Relaxed structures from a DFT study of interstitial C at the asymmetric 64° grain boundary (8 -9 1 12)/(3 2 -5 -18) in hcp Ru

They can include metastable forms and reference structures, such as a clean host or a free molecule. Learned potentials proposed many of the starting structures, and made any amorphous part.

The boundary with its guests taken out again (Ru286), relaxed in r2SCAN:
286
Lattice="10.6408 0 0.0017 1.3638 11.6981 0.0061 0.0143 -5.6536 31.5632" pbc="T T T"
Ru 10.721 4.666 0.042
Ru 2.485 3.449 0.227
Ru 3.678 5.821 0.178
Ru 6.097 4.585 0.382
Ru 4.889 2.229 0.467
Ru 8.492 3.37 0.628
Ru 7.293 1.015 0.7
Ru 10.873 2.147 0.827
Ru 11.052 11.495 0.889
Ru 2.668 0.936 1.059
Ru 2.846 10.294 1.144
Ru 5.228 9.063 1.336
Ru 6.419 11.423 1.272
Ru 8.84 10.201 1.476
Ru 7.622 7.857 1.583
Ru 11.243 9.007 1.686
Ru 10.038 6.625 1.77
Ru 3.012 7.77 1.89
Ru 1.804 5.428 1.987
Ru 4.216 4.19 2.12
Ru 5.399 6.553 2.151
Ru 7.784 5.331 2.335
Ru 6.604 2.962 2.438
Ru 10.224 4.1 2.573
Ru 9.019 1.738 2.651
Ru 0.761 0.546 2.831
Ru 1.954 2.911 2.753
Ru 4.427 1.661 3.036
Ru 4.563 11.031 3.121
Ru 6.774 0.469 3.31
Ru 6.949 9.81 3.305
Ru 10.551 10.886 3.431
Ru 9.344 8.579 3.49
Ru 1.144 7.409 3.646
Ru 2.328 9.732 3.763
Ru 4.702 8.519 3.87
Ru 3.502 6.198 3.984
Ru 7.135 7.245 4.123
Ru 5.942 4.916 4.177
Ru 8.328 3.728 4.322
Ru 9.497 6.138 4.252
Ru 3.644 3.729 4.513
Ru 1.332 4.854 4.551
Ru 2.472 1.255 4.676
Ru 10.744 2.556 4.689
Ru 6.135 2.398 5.013
Ru 8.553 1.062 5.131
Ru 4.856 0.122 5.248
Ru 0.261 0.058 5.348
Ru 8.664 10.494 5.295
Ru 11.05 9.419 5.58
Ru 6.387 9.201 5.697
Ru 4.013 10.403 5.731
Ru 2.915 8.078 5.817
Ru 5.22 6.882 5.868
Ru 11.274 6.943 6.022
Ru 8.96 7.989 6.035
Ru 9.996 4.605 6.148
Ru 7.356 5.199 6.348
Ru 3.935 2.564 6.502
Ru 3.121 5.404 6.562
Ru 8.409 2.791 6.773
Ru 1.443 3.331 7.008
Ru 6.778 0.512 7.137
Ru 2.131 0.784 7.077
Ru 0.509 -1.319 7.505
Ru 7.072 7.506 7.517
Ru 6.123 3.091 7.618
Ru 10.411 1.237 7.839
Ru 6.455 10.271 7.838
Ru 0.884 5.722 8
Ru 5.415 5.588 8.088
Ru 10.714 8.471 8.101
Ru 4.474 0.98 8.317
Ru 4.648 8.204 8.296
Ru 8.722 -0.742 8.489
Ru 9.817 3.858 8.543
Ru 3.647 3.672 8.716
Ru 9.083 6.39 8.721
Ru 2.716 -0.998 8.843
Ru 7.975 1.878 9.082
Ru 3.093 6.223 9.107
Ru 8.387 9.01 9.18
Ru 1.949 1.692 9.372
Ru 7.357 4.465 9.442
Ru 2.35 8.742 9.519
Ru 6.342 -0.122 9.672
Ru 0.254 -0.337 9.917
Ru 1.356 4.135 9.887
Ru 6.587 7.02 9.925
Ru 5.582 2.478 10.125
Ru 11.24 6.824 10.219
Ru 5.934 9.579 10.296
Ru 10.235 2.19 10.44
Ru 4.899 5.037 10.572
Ru 10.574 9.377 10.57
Ru 3.862 0.466 10.759
Ru 9.529 4.831 10.857
Ru 4.223 7.637 10.946
Ru 8.524 0.222 11.026
Ru 3.218 3.04 11.231
Ru 8.844 7.383 11.214
Ru 2.151 -1.504 11.363
Ru 7.811 2.834 11.495
Ru 2.503 5.644 11.64
Ru 6.792 -1.753 11.668
Ru 1.478 1.053 11.868
Ru 7.133 5.394 11.912
Ru 1.806 8.223 12.045
Ru 6.105 0.835 12.121
Ru 0.768 3.641 12.32
Ru 6.436 7.985 12.356
Ru 10.406 -0.918 12.481
Ru 5.428 3.416 12.589
Ru 10.725 6.234 12.714
Ru 4.389 -1.154 12.763
Ru 9.701 1.654 12.933
Ru 4.725 6.007 13.005
Ru 10.049 8.8 13.131
Ru 3.707 1.421 13.234
Ru 9.02 4.242 13.374
Ru 4.043 8.566 13.434
Ru 7.985 -0.329 13.561
Ru 3.018 4.014 13.671
Ru 8.33 6.823 13.794
Ru 1.991 -0.559 13.871
Ru 7.304 2.247 14.019
Ru 2.324 6.596 14.087
Ru 6.278 -2.304 14.22
Ru 1.3 2.018 14.313
Ru 0.266 -2.534 14.511
Ru 6.615 4.841 14.458
Ru 5.593 0.263 14.659
Ru 11.251 4.612 14.746
Ru 10.219 0.031 14.947
Ru 5.923 7.413 14.88
Ru 4.898 2.848 15.103
Ru 10.556 7.187 15.166
Ru 3.876 -1.713 15.316
Ru 9.533 2.619 15.384
Ru 4.209 5.431 15.542
Ru 8.504 -1.949 15.598
Ru 3.181 0.857 15.749
Ru 8.843 5.203 15.817
Ru 7.815 0.629 16.024
Ru 3.52 8.009 15.968
Ru 2.491 3.442 16.182
Ru 8.148 7.774 16.25
Ru 1.468 -1.126 16.4
Ru 7.125 3.212 16.463
Ru 1.804 6.03 16.619
Ru 6.101 -1.353 16.686
Ru 0.773 1.449 16.82
Ru 6.431 5.798 16.907
Ru 5.409 1.219 17.108
Ru 11.758 8.594 17.055
Ru 10.724 4.042 17.253
Ru 5.746 8.364 17.346
Ru 9.7 -0.536 17.479
Ru 4.72 3.813 17.547
Ru 10.033 6.62 17.695
Ru 3.693 -0.762 17.772
Ru 9.006 2.046 17.895
Ru 4.039 6.39 18.005
Ru 7.981 -2.506 18.132
Ru 3.004 1.819 18.192
Ru 8.317 4.64 18.332
Ru 1.975 -2.74 18.435
Ru 7.299 0.053 18.561
Ru 2.323 4.407 18.633
Ru 7.635 7.215 18.803
Ru 1.298 -0.173 18.852
Ru 6.596 2.645 18.977
Ru 1.618 6.978 19.085
Ru 5.588 -1.925 19.21
Ru 11.255 2.42 19.246
Ru 5.919 5.225 19.445
Ru 10.218 -2.163 19.521
Ru 4.89 0.667 19.654
Ru 10.546 5.008 19.698
Ru 9.521 0.416 19.926
Ru 5.232 7.814 19.898
Ru 4.213 3.226 20.072
Ru 9.873 7.565 20.203
Ru 8.806 3.021 20.335
Ru 3.18 -1.323 20.352
Ru 3.5 5.839 20.54
Ru 7.801 -1.577 20.62
Ru 2.495 1.229 20.709
Ru 8.162 5.594 20.807
Ru 1.45 -3.316 20.996
Ru 7.125 1.023 20.994
Ru 1.789 3.871 21.126
Ru 6.09 -3.519 21.271
Ru 0.784 -0.764 21.347
Ru 6.441 3.582 21.441
Ru 5.436 -0.96 21.641
Ru 11.77 6.398 21.649
Ru 10.668 1.925 21.679
Ru 5.682 6.182 21.894
Ru 9.674 -2.682 22.047
Ru 4.667 1.595 22.124
Ru 10.075 4.369 22.194
Ru 3.637 -2.95 22.386
Ru 8.931 -0.163 22.459
Ru 4.049 4.182 22.484
Ru 9.308 7.059 22.723
Ru 2.941 -0.329 22.845
Ru 8.377 2.389 22.85
Ru 2.207 2.202 23.023
Ru 3.302 6.803 23.078
Ru 7.55 5.08 23.249
Ru 7.376 -2.143 23.27
Ru 1.309 -2.41 23.465
Ru 6.609 0.472 23.478
Ru 11.139 0.339 23.566
Ru 5.569 -4.21 23.728
Ru 1.613 4.824 23.727
Ru 5.901 2.97 23.948
Ru 4.951 -1.445 24.049
Ru 11.515 7.379 24.061
Ru 5.246 5.549 24.429
Ru 9.893 5.277 24.489
Ru 10.581 2.729 24.558
Ru 3.615 3.269 24.793
Ru 8.903 0.656 25.004
Ru 8.089 3.496 25.064
Ru 4.667 0.862 25.218
Ru 2.028 1.455 25.418
Ru 3.064 -1.929 25.531
Ru 0.75 -0.883 25.544
Ru 9.109 -2.018 25.749
Ru 6.804 -0.822 25.698
Ru 8.011 -4.343 25.835
Ru 5.637 -3.14 25.869
Ru 0.974 -3.359 25.986
Ru 11.763 6.002 26.218
Ru 3.36 -4.434 26.271
Ru 7.167 5.938 26.318
Ru 3.471 4.999 26.435
Ru 5.888 3.663 26.553
Ru 1.28 3.505 26.877
Ru 9.552 4.806 26.89
Ru 10.692 1.207 27.015
Ru 8.38 2.331 27.053
Ru 3.696 2.333 27.244
Ru 2.526 -0.078 27.314
Ru 4.889 -1.185 27.443
Ru 6.082 1.144 27.389
Ru 8.522 -0.138 27.582
Ru 7.322 -2.459 27.696
Ru 9.696 -3.671 27.803
Ru 10.88 -1.348 27.92
Ru 1.472 -4.826 28.135
Ru 2.68 -2.519 28.076
Ru 5.074 -3.75 28.261
Ru 5.25 5.592 28.257
Ru 7.461 -4.97 28.445
Ru 7.596 4.4 28.53
Ru 11.262 5.514 28.735
Ru 10.07 3.149 28.813
Ru 3.004 4.323 28.915
Ru 1.8 1.96 28.994
Ru 5.42 3.098 29.128
Ru 4.24 0.729 29.231
Ru 6.625 -0.492 29.415
Ru 7.808 1.87 29.446
Ru 10.22 0.633 29.579
Ru 9.012 -1.71 29.676
Ru 1.986 -0.565 29.796
Ru 0.781 -2.947 29.88
Ru 4.402 -1.797 29.983
Ru 3.183 -4.141 30.09
Ru 6.796 -3.003 30.23
Ru 5.605 -5.363 30.295
Ru 9.178 -4.233 30.422
Ru 9.356 5.124 30.507
Ru 0.972 -5.435 30.677
Ru 1.151 3.914 30.739
Ru 3.532 2.691 30.938
Ru 4.731 5.045 30.866
Ru 7.135 3.831 31.099
Ru 5.927 1.475 31.184
Ru 9.538 2.612 31.339
Ru 8.345 0.24 31.388
Ru 1.303 1.395 31.524
